Relaxed surfaces of Bi3InS6 (Ia-3)

Miller indices refer to the conventional cell with roughly a = 12.8 Å. A slab's termination, or an adsorbate's site, needn't be the most stable one. Unless it was free, the lattice is the bulk crystal's, which may come from another functional.

A (111) slab (36 Bi, 12 In and 72 S atoms), relaxed in r2SCAN+rVV10:
120
Lattice="18.1488 0 0 9.0744 15.7174 0 0 0 24.626" pbc="T T F"
S 18.004 2.24 7.159
S 25.356 14.472 7.159
S 11.086 14.723 7.159
S 4.405 2.132 7.518
S 14.1 2.748 7.518
S 8.719 10.837 7.518
S 8.809 2.353 7.818
S 11.707 6.453 7.818
S 6.707 6.912 7.818
S 15.51 5.996 8.082
S 23.35 10.435 8.082
S 15.586 15.004 8.082
Bi 14.302 0.2 8.315
Bi 2.097 3.231 8.315
Bi 10.824 12.286 8.315
In 0 0 8.418
Bi 11.234 3.21 8.421
Bi 6.238 4.383 8.421
Bi 9.752 8.124 8.421
In 8.788 0.15 8.902
Bi 16.225 3.442 8.908
Bi 17.535 7.359 8.945
In 13.625 7.535 8.902
In 4.811 8.032 8.902
Bi 21.157 11.506 8.945
Bi 25.204 12.33 8.908
Bi 15.755 12.569 8.945
Bi 13.017 15.663 8.908
S 20.49 8.638 8.997
S 15.384 9.371 8.997
S 18.572 13.426 8.997
S 11.545 0.831 9.442
S 4.022 5.304 9.442
S 11.657 9.583 9.442
S 18.619 5.034 9.817
S 13.199 12.793 9.817
S 22.629 13.607 9.817
S 16.102 0.804 10.083
S 1.72 1.37 10.083
S 9.401 13.543 10.083
S 7.172 4.125 10.886
S 10.99 4.149 10.886
S 9.061 7.443 10.886
S 8.484 0.106 11.431
S 13.815 7.294 11.431
S 4.924 8.317 11.431
S 17.602 7.746 11.531
S 20.788 11.371 11.531
S 16.056 12.317 11.531
S 15.722 4.353 11.741
Bi 20.349 8.569 11.747
Bi 15.395 9.528 11.747
S 24.667 11.439 11.741
Bi 18.702 13.338 11.747
S 14.058 15.643 11.741
Bi 10.843 1.472 11.954
Bi 4.928 5.591 11.954
Bi 11.452 8.655 11.954
In 9.074 5.239 12.313
In 18.149 5.239 12.313
In 13.612 13.098 12.313
In 22.686 13.098 12.313
Bi 6.697 1.824 12.672
Bi 13.221 4.888 12.672
Bi 7.305 9.006 12.672
Bi 2.754 0.951 12.879
Bi 15.949 1.91 12.879
S 20.576 6.125 12.885
S 13.166 10.553 12.885
Bi 8.521 12.857 12.879
S 20.705 14.757 12.885
S 18.695 2.732 13.095
S 11.167 13.878 13.095
S 24.584 14.825 13.095
S 13.225 2.161 13.195
S 4.333 3.184 13.195
S 9.665 10.373 13.195
S 9.088 3.035 13.74
S 7.159 6.33 13.74
S 10.977 6.353 13.74
S 16.429 9.108 14.543
S 20.195 9.674 14.543
S 17.822 12.653 14.543
S 17.679 5.444 14.809
S 22.743 12.588 14.809
S 14.024 13.402 14.809
S 6.492 0.896 15.184
S 14.127 5.174 15.184
S 6.604 9.647 15.184
S 2.764 1.107 15.629
S 15.808 1.841 15.629
S 8.651 12.77 15.629
In 13.338 2.447 15.724
In 4.524 2.943 15.724
Bi 18.763 3.119 15.681
Bi 20.073 7.036 15.718
In 9.361 10.328 15.724
Bi 14.206 10.533 15.718
Bi 11.469 13.626 15.681
Bi 20.168 13.865 15.718
Bi 24.215 14.689 15.681
Bi 8.397 2.355 16.205
Bi 11.911 6.095 16.205
Bi 6.915 7.268 16.205
In 18.149 10.478 16.208
Bi 16.052 7.247 16.311
Bi 21.995 10.278 16.311
Bi 16.399 13.91 16.311
S 12.948 0.044 16.544
S 2.638 4.482 16.544
S 11.637 11.191 16.544
S 11.442 3.566 16.808
S 6.442 4.025 16.808
S 9.339 8.126 16.808
S 22.198 7.73 17.108
S 13.744 8.346 17.108
S 18.505 15.359 17.108
S 18.293 8.239 17.467
S 16.137 11.473 17.467
S 20.016 11.723 17.467

A (110) slab (24 Bi, 8 In and 48 S atoms), relaxed in r2SCAN+rVV10 with the first 40 atoms held:
80
Lattice="11.1138 0 0 -3.7046 10.4782 0 0 0 31.35" pbc="T T F"
S 2.39 7.933 11.844
Bi 5.153 8.144 11.787
S -0.726 10.269 11.767
S -0.474 2.992 12.206
In 5.557 0 12.282
In -1.852 5.239 12.282
S 7.883 7.487 12.359
S 5.019 2.545 12.72
S 8.135 0.209 12.797
Bi 2.256 2.334 12.777
Bi -1.448 8.883 14.056
S 7.883 4.049 14.19
S -0.474 6.297 14.267
S 5.019 6.966 14.396
Bi 9.666 1.881 14.551
Bi 2.256 7.12 14.551
S 1.19 9.674 14.705
S 2.39 4.272 14.835
S 1.19 0.923 14.911
Bi 5.153 4.215 15.046
Bi 8.858 5.525 16.325
S 4.894 10.359 16.304
S 8.135 8.2 16.381
S 4.431 2.069 16.743
In 1.852 2.62 16.819
In 5.557 7.859 16.819
S -0.726 3.17 16.896
S 6.22 5.358 17.334
S 2.978 7.517 17.258
Bi 2.256 10.193 17.314
Bi 9.666 1.024 18.593
S 2.515 4.316 18.728
S 1.315 0.968 18.804
S -1.19 6.044 18.933
Bi 5.153 3.358 19.088
Bi -2.256 8.597 19.088
S 6.094 8.752 19.242
S 6.935 1.19 19.448
S 0.474 9.421 19.372
Bi 1.448 6.835 19.583
S 1.299 5.043 7.147
S 4.46 3.049 7.363
S 3.426 8.227 7.351
Bi 4.868 0.543 7.519
S 7.998 7.385 7.59
S 2.413 0.302 8.102
In 5.699 7.935 8.064
In 1.923 2.809 8.225
Bi -1.22 4.937 8.165
S -0.619 2.406 8.357
Bi 2.415 6.539 9.208
S 6.14 0.744 9.788
S 5.021 6.172 9.825
S 6.38 9.684 9.807
Bi -2.257 8.544 9.881
Bi 5.199 3.402 10.088
S -0.435 6.293 10.25
S 7.897 4.227 10.288
S 2.486 3.861 10.431
Bi 8.952 1.749 10.513
Bi 1.588 2.748 20.849
S 9.826 2.727 20.924
S 6.754 4.967 20.855
S 3.207 8.262 21.321
In 5.521 0.115 21.42
S 4.202 2.339 21.392
In -1.815 5.273 21.456
S -2.362 7.882 21.769
S 0.8 5.488 21.965
Bi 5.837 7.602 21.99
S 7.052 1.239 23.202
Bi 6.167 3.884 23.151
S 1.463 1.445 23.308
S 0.595 9.445 23.323
Bi 9.556 1.866 23.378
Bi 2.109 7.283 23.439
S 6.169 9.628 23.668
S 8.636 4.624 23.821
Bi -2.253 9.489 23.847
S 4.744 6.203 23.901

A (100) slab (24 Bi, 8 In and 48 S atoms), relaxed in r2SCAN+rVV10:
80
Lattice="12.8332 0 0 0 12.8332 0 0 0 27.2932" pbc="T T F"
Bi 9.436 0.842 7.695
Bi 9.814 7.258 7.695
Bi 5.983 2.963 8.007
Bi 0.433 9.38 8.007
S 4.068 1.423 8.544
S 2.349 7.84 8.544
S 11.289 2.241 8.615
S 8.845 5.054 8.566
S 7.961 8.658 8.615
S 10.405 11.47 8.566
S 1.379 3.977 8.852
S 5.037 10.393 8.852
S 7.819 1.683 9.532
S 5.041 4.747 9.451
S 11.431 8.099 9.532
S 1.376 11.164 9.451
Bi 0.899 5.98 10.301
Bi 5.518 12.397 10.301
In 3.116 3.035 10.373
In 9.788 3.392 10.422
Bi 7.109 6.369 10.408
In 3.301 9.452 10.373
In 9.462 9.809 10.422
Bi 12.141 12.785 10.408
S 11.408 5.052 11.522
S 7.842 11.469 11.522
S 1.488 1.253 11.572
S 4.929 7.67 11.572
S 7.897 4.322 12.006
S 11.353 10.738 12.006
S 10.652 1.626 12.144
S 4.875 2.141 12.129
S 8.598 8.042 12.144
S 1.542 8.557 12.129
S 2.216 4.782 12.229
S 4.201 11.198 12.229
Bi 12.688 3.184 13.061
Bi 6.562 9.6 13.061
Bi 3.206 0.612 13.561
Bi 3.21 7.028 13.561
Bi 9.623 5.805 13.732
Bi 9.627 12.222 13.732
Bi 6.271 3.233 14.232
Bi 0.145 9.649 14.232
S 8.632 1.635 15.064
S 4.235 4.791 15.15
S 10.617 8.051 15.064
S 2.181 11.208 15.15
S 11.291 4.276 15.164
S 7.958 10.693 15.164
S 1.48 2.095 15.287
S 4.936 8.511 15.287
S 7.904 5.163 15.721
S 11.346 11.58 15.721
S 4.991 1.364 15.772
S 1.426 7.781 15.772
Bi 0.693 0.048 16.885
In 3.371 3.024 16.871
In 9.533 3.381 16.92
Bi 5.724 6.464 16.885
In 3.046 9.441 16.871
In 9.717 9.798 16.92
Bi 7.315 0.436 16.992
Bi 11.934 6.853 16.992
S 11.457 1.67 17.842
S 1.402 4.734 17.761
S 7.792 8.086 17.842
S 5.014 11.15 17.761
S 7.796 2.44 18.441
S 11.454 8.856 18.441
S 2.428 1.363 18.727
S 4.872 4.175 18.678
S 10.484 4.993 18.749
S 3.988 7.78 18.727
S 1.544 10.592 18.678
S 8.765 11.41 18.749
Bi 12.4 3.453 19.286
Bi 6.85 9.87 19.286
Bi 3.02 5.575 19.598
Bi 3.397 11.991 19.598

A (332) slab (48 Bi, 16 In and 96 S atoms), relaxed in r2SCAN+rVV10 with the first 52 atoms held:
160
Lattice="18.1488 0 0 0 21.2814 0 0 0 26.2323" pbc="T T F"
S 15.726 17.472 11.269
Bi 5.032 18.59 11.334
Bi 7.301 0.756 11.545
S 13.097 2.49 11.501
S 8.56 13.23 11.548
In 0 18.379 11.782
In 9.074 18.379 11.782
S 9.589 2.247 12.015
Bi 10.848 14.721 12.018
S 5.052 12.988 12.062
Bi 13.117 18.168 12.229
S 2.423 19.287 12.294
Bi 9.569 10.852 12.702
S 18.072 4.875 12.769
S 15.52 8.855 12.792
S 6.96 9.668 12.776
Bi 6.806 15.143 12.764
Bi 15.88 15.143 12.764
S 0.438 15.967 12.754
S 14.05 5.622 12.893
S 11.627 8.92 12.908
Bi 2.763 14.299 12.913
S 10.983 19.791 12.932
S 4.614 4.744 13.049
S 7.09 19.661 12.955
In 4.537 10.641 13.15
In 13.612 10.641 13.15
S 1.985 1.621 13.344
S 4.461 16.538 13.251
S 16.241 1.49 13.368
Bi 6.311 6.982 13.386
S 15.596 12.361 13.391
S 13.173 15.66 13.406
S 8.636 5.314 13.545
Bi 2.269 6.138 13.535
Bi 11.343 6.138 13.535
S 2.114 11.613 13.524
S 11.703 12.426 13.507
S 9.151 16.406 13.53
Bi 17.654 10.43 13.597
S 6.651 1.995 14.005
Bi 14.106 3.113 14.07
S 4.022 8.294 14.237
Bi 16.375 6.56 14.281
S 17.634 19.034 14.284
In 0 2.902 14.518
In 9.074 2.902 14.518
S 0.515 8.052 14.751
S 14.127 18.792 14.798
Bi 1.774 20.525 14.754
Bi 4.042 2.691 14.965
S 11.498 3.809 15.03
S 5.694 18.323 6.499
S 17.803 14.44 7.13
S 4.22 14.299 7.272
S 11.751 18.851 7.279
S 13.953 15.112 7.404
S 15.449 18.449 7.458
Bi 9.974 20.594 7.539
S 8.939 14.48 7.597
S 15.416 0.681 7.833
S 16.198 11.001 7.804
S 1.972 11.232 7.756
S 2.223 20.871 7.95
Bi 1.839 15.584 8.022
Bi 5.924 16.224 8.039
In 4.178 19.459 8
Bi 17.488 19.995 8.136
In 13.69 20.176 8.129
S 11.706 1.014 8.202
Bi 11.298 15.609 8.23
S 6.483 11.604 8.57
In 18.061 12.448 8.748
Bi 14.225 12.733 8.657
Bi 16.129 16.14 8.72
S 17.712 7.416 8.921
In 8.77 12.611 9.128
S 14.035 7.347 9.244
Bi 3.915 12.426 9.284
S 3.857 17.256 9.346
S 0.382 17.662 9.286
Bi 1.659 9.027 9.366
S 15.752 3.985 9.57
S 2.607 3.23 9.706
S 11.634 13.53 9.712
Bi 15.938 9.227 9.924
S 9.459 10.291 9.918
S 5.067 20.945 9.925
S 9.005 20.309 9.974
Bi 0.573 5.035 10.127
Bi 6.692 9.47 10.091
S 1.663 14.048 10.093
S 6.495 3.025 10.165
Bi 11.915 8.524 10.249
S 16.038 13.653 10.248
Bi 15.407 1.505 10.419
In 13.78 5.122 10.472
S 11.042 17.096 10.548
Bi 2.341 0.285 10.562
In 4.487 4.596 10.572
S 6.372 6.446 10.563
S 13.492 10.708 10.581
S 7.207 17.054 10.59
S 13.784 20.333 10.639
S 17.713 20.787 10.64
S 4.085 9.873 10.736
S 11.295 5.759 10.753
S 2.581 6.581 10.771
S 0.198 10.619 10.806
Bi 11.47 0.472 10.867
Bi 8.439 4.618 10.933
Bi 0.564 16.754 15.329
Bi 6.931 20.97 15.338
S 6.584 14.576 15.408
Bi 15.924 21.212 15.424
S 8.861 10.69 15.507
S 15.875 15.58 15.524
Bi 11.871 20.007 15.498
S 9.386 0.605 15.615
S 4.928 11.449 15.567
S 2.726 14.817 15.624
S 16.196 4.229 15.7
S 13.629 10.66 15.725
In 4.508 16.732 15.727
S 1.893 4.528 15.779
In 13.355 16.395 15.783
S 4.161 0.203 15.877
S 13.621 1.098 15.926
Bi 15.221 12.88 16.027
S 7.213 7.359 16.054
S 10.98 7.438 16.102
Bi 2.279 11.901 16.185
Bi 8.503 16.192 16.186
S 2.546 18.235 16.222
S 0.048 1.06 16.311
S 17.685 11.077 16.332
S 15.381 7.804 16.427
Bi 11.23 12.134 16.385
S 11.368 17.629 16.62
S 6.479 17.9 16.603
S 8.636 3.94 16.938
Bi 4.957 8.957 16.851
S 13.082 14.113 16.947
Bi 7.382 12.279 16.957
In 0.229 8.781 17.154
S 5.171 3.523 17.368
Bi 10.808 5.27 17.601
Bi 12.874 8.584 17.618
In 8.992 8.891 17.608
S 9.444 13.844 17.563
S 2.482 9.796 17.737
Bi 6.918 5.63 17.978
Bi 15.722 5.929 18.114
Bi 3.041 4.686 18.161
S 6.95 10.029 18.54
S 10.932 10.281 18.481
S 4.19 6.842 18.556
S 17.891 7.178 18.888
S 9.237 6.819 19.085
S 13.319 6.525 19.181

A (332) slab (48 Bi, 16 In and 96 S atoms), relaxed in r2SCAN+rVV10 with the first 64 atoms held:
160
Lattice="18.1488 0 0 0 21.2814 0 0 0 26.8725" pbc="T T F"
S 1.985 1.621 11.249
S 16.241 1.49 11.272
Bi 6.311 6.982 11.29
S 15.596 12.361 11.296
S 13.173 15.66 11.31
S 8.636 5.314 11.45
Bi 2.269 6.138 11.439
Bi 11.343 6.138 11.439
S 2.114 11.613 11.428
S 11.703 12.426 11.411
S 9.151 16.406 11.434
Bi 17.654 10.43 11.501
S 6.651 1.995 11.909
Bi 14.106 3.113 11.974
S 4.022 8.294 12.142
Bi 16.375 6.56 12.185
S 17.634 19.034 12.189
In 0 2.902 12.422
In 9.074 2.902 12.422
S 0.515 8.052 12.655
S 14.127 18.792 12.702
Bi 1.774 20.525 12.658
Bi 4.042 2.691 12.869
S 11.498 3.809 12.934
Bi 0.495 16.656 13.342
S 9.513 0.49 13.394
S 8.998 10.679 13.409
S 6.445 14.659 13.433
S 16.035 15.472 13.416
Bi 6.806 20.947 13.404
Bi 15.88 20.947 13.404
S 4.976 11.426 13.534
S 2.552 14.724 13.548
S 16.164 4.183 13.595
S 1.908 4.314 13.572
Bi 11.838 20.103 13.553
S 13.688 10.548 13.689
In 4.537 16.445 13.79
In 13.612 16.445 13.79
S 13.535 1.06 13.891
S 4.099 0.182 14.046
S 7.166 7.294 14.008
S 11.059 7.425 13.985
Bi 15.385 12.786 14.026
S 6.522 18.165 14.032
S 2.629 18.23 14.147
S 0.077 0.929 14.17
S 17.711 11.118 14.186
Bi 2.269 11.942 14.176
Bi 11.343 11.942 14.176
Bi 8.58 16.234 14.237
S 11.189 17.418 14.164
S 15.726 7.799 14.645
Bi 5.032 8.917 14.71
S 8.56 3.557 14.925
Bi 7.301 12.364 14.921
S 13.097 14.098 14.878
In 0 8.706 15.158
In 9.074 8.706 15.158
S 5.052 3.314 15.438
Bi 10.848 5.048 15.394
S 9.589 13.856 15.391
Bi 13.117 8.495 15.605
S 2.423 9.613 15.67
S 15.443 3.642 7.695
S 14.477 7.486 7.726
S 2.717 3.276 7.814
S 8.872 20.311 7.819
S 6.496 2.986 8.036
S 4.969 20.842 7.97
Bi 0.877 4.967 8.077
Bi 12.338 8.778 8.063
S 13.413 20.208 8.053
S 0.09 20.204 8.218
S 11.084 17.04 8.439
In 13.774 5.274 8.487
S 13.458 10.996 8.489
S 7.179 16.801 8.462
In 4.637 4.657 8.634
S 6.376 6.449 8.589
Bi 15.115 1.294 8.73
Bi 11.157 0.152 8.801
S 11.318 5.545 8.753
S 2.593 6.691 8.772
Bi 2.377 0.078 8.894
Bi 8.477 4.561 8.866
S 15.602 17.389 9.135
Bi 7.169 0.675 9.325
Bi 5.236 18.554 9.325
In 9.043 18.291 9.357
S 8.621 13.133 9.621
S 12.964 2.143 9.779
In 17.822 18.392 9.759
Bi 13.063 18.284 9.877
S 9.477 2.214 9.979
S 4.961 12.982 9.979
Bi 10.774 14.829 10.071
S 6.858 9.57 10.487
S 2.739 19.357 10.472
S 18.094 4.756 10.563
S 11.731 8.823 10.644
Bi 6.826 15.014 10.577
S 0.426 16.103 10.614
Bi 15.794 15.258 10.727
Bi 9.532 10.931 10.77
S 10.832 19.828 10.829
In 13.668 10.606 10.95
Bi 2.857 14.25 10.897
S 7.064 19.489 10.907
S 14.046 5.656 11.031
S 15.624 8.866 10.964
S 4.588 4.732 11.168
In 4.768 10.727 11.155
S 4.458 16.473 11.223
Bi 9.634 1.266 15.971
Bi 16.019 5.518 15.962
Bi 2.807 4.552 16.139
Bi 6.847 5.693 16.058
S 15.671 20.369 16.076
S 6.798 0.092 16.202
S 17.884 16.663 16.179
S 0.318 6.449 16.308
S 10.94 10.144 16.277
S 14.085 17.201 16.255
S 11.784 20.588 16.333
In 4.262 0.936 16.411
In 13.55 1.232 16.374
S 7.093 10.05 16.403
S 4.523 16.428 16.389
S 13.232 6.032 16.559
S 4.534 6.882 16.554
S 16.502 13.374 16.624
S 2.022 13.363 16.728
Bi 6.166 18.732 16.67
Bi 17.574 0.779 16.818
Bi 11.322 17.687 16.842
S 11.602 2.754 16.86
S 9.084 6.818 16.929
S 8.668 16.903 17.03
Bi 2.173 17.972 16.994
S 6.283 13.599 17.101
S 2.283 2.16 17.271
S 15.509 2.406 17.263
Bi 14.122 14.9 17.454
S 17.507 9.637 17.624
S 4.026 19.924 17.584
Bi 16.504 18.259 17.692
In 9.366 14.575 17.782
Bi 1.909 11.142 18.165
In 18.043 14.856 18.221
S 0.443 19.75 18.215
Bi 3.836 14.442 18.286
S 11.62 15.567 18.429
Bi 16.244 11.593 18.478
Bi 6.747 11.656 18.663
S 1.854 16.122 19.128
S 15.983 15.885 19.235
S 8.857 12.929 19.459
S 3.986 12.029 19.583
S 0.104 12.652 19.662

A (321) slab (36 Bi, 12 In and 72 S atoms), relaxed in r2SCAN+rVV10 with the first 46 atoms held:
120
Lattice="11.1138 0 0 -3.7046 27.7228 0 0 0 24.7584" pbc="T T F"
S -0.474 11.391 10.601
S 2.515 4.736 10.669
S -0.726 15.476 10.66
S 1.315 18.39 10.66
Bi -1.448 18.209 10.782
S 1.315 23.116 10.796
S 6.935 22.441 10.893
Bi -1.448 23.312 10.892
S 6.683 2.525 10.971
In 9.262 1.98 11.079
In 1.852 15.842 11.079
S 0.726 1.435 11.186
Bi 5.153 8.371 11.266
S 7.883 9.242 11.264
S 2.39 8.568 11.361
Bi 5.153 13.474 11.375
S 2.39 13.293 11.497
S 4.431 16.207 11.497
S 1.19 26.947 11.488
S 4.179 20.292 11.556
S 6.22 5.908 11.956
S 7.883 13.04 12.13
S -1.315 20.713 12.092
S 9.924 4.208 12.326
Bi 8.858 6.868 12.31
Bi 1.448 20.729 12.31
S 4.431 24.932 12.268
Bi -1.448 27.12 12.497
Bi 5.961 18.362 12.607
In 9.262 10.891 12.794
In 1.852 24.753 12.794
Bi 1.448 3.421 12.981
Bi 5.153 22.385 13.09
Bi 5.961 1.053 13.277
Bi -1.448 14.915 13.277
S 8.599 17.575 13.261
S -0.726 24.573 13.32
S 8.724 1.069 13.495
S -0.474 8.742 13.457
S 1.19 15.875 13.632
S 3.231 1.49 14.031
S 2.978 5.575 14.09
S 5.019 8.489 14.09
S 2.515 22.558 14.099
Bi 2.256 8.308 14.212
S 5.019 13.215 14.226
S 3.712 11.068 7.169
S 6.922 25.229 7.164
Bi 10.026 0.061 7.265
S 1.4 0.422 7.326
S 1.618 5.226 7.361
S 8.189 11.333 7.754
S 0.764 25.966 7.823
Bi 9.771 5.409 7.916
S 4.189 19.184 7.94
S 1.034 9.04 7.968
Bi 1.208 18.138 8.045
In -1.784 25.764 8.015
S 4.415 2.412 8.144
In 5.801 11.666 8.148
S -1.253 17.877 8.051
S -1.309 23.123 8.124
S 7.319 5.999 8.205
Bi 1.249 23.514 8.154
S 4.378 22.88 8.421
S 2.424 15.841 8.545
S 9.893 2.988 8.707
Bi 1.765 3.051 8.806
S 4.445 7.315 8.809
S 6.199 14.073 8.905
Bi 4.983 16.948 8.931
Bi 9.696 9.371 9.127
In 1.978 6.922 9.228
Bi 5.866 0.637 9.306
Bi 2.418 10.76 9.416
In 5.352 20.813 9.412
Bi 5.381 4.889 9.495
Bi 8.801 13.277 9.627
Bi 5.89 24.624 9.644
S 5.151 27.538 9.596
S -0.607 6.75 10.066
S 6.924 18.724 10.111
S -2.574 25.732 10.399
S 5.048 10.986 10.487
Bi 2.103 13.368 14.141
S -0.458 12.529 14.244
S -3.473 26.712 14.208
S 6.795 20.447 14.308
S 0.926 19.236 14.547
In 5.582 5.93 14.599
In -1.709 19.76 14.612
Bi 4.883 25.973 14.629
S 6.27 3.465 14.742
Bi 8.895 3.457 14.679
S 2.229 26.308 14.789
S 7.865 10.529 14.953
S 8.286 6.382 15.084
S 5.324 17.121 15.246
S 2.38 10.768 15.325
Bi 5.001 10.893 15.532
S 5.951 23.72 15.473
Bi -2.408 24.649 15.536
In 1.505 0.65 15.747
S 0.473 2.844 15.733
Bi 9.738 8.36 15.837
S 8.094 14.745 15.829
S -1.08 21.817 15.958
Bi 2.794 17.203 16.056
Bi 1.426 21.128 16.233
In 5.614 14.571 16.324
Bi 2.571 5.29 16.607
S 1.035 7.453 16.644
Bi 6.33 19.215 16.563
Bi 8.571 12.413 16.667
S -2.447 18.46 16.701
S 4.854 6.255 16.993
S -1.559 26.532 17.167
S 3.395 14.962 17.274
S 3.044 19.228 17.558
S 6.19 12.431 17.687
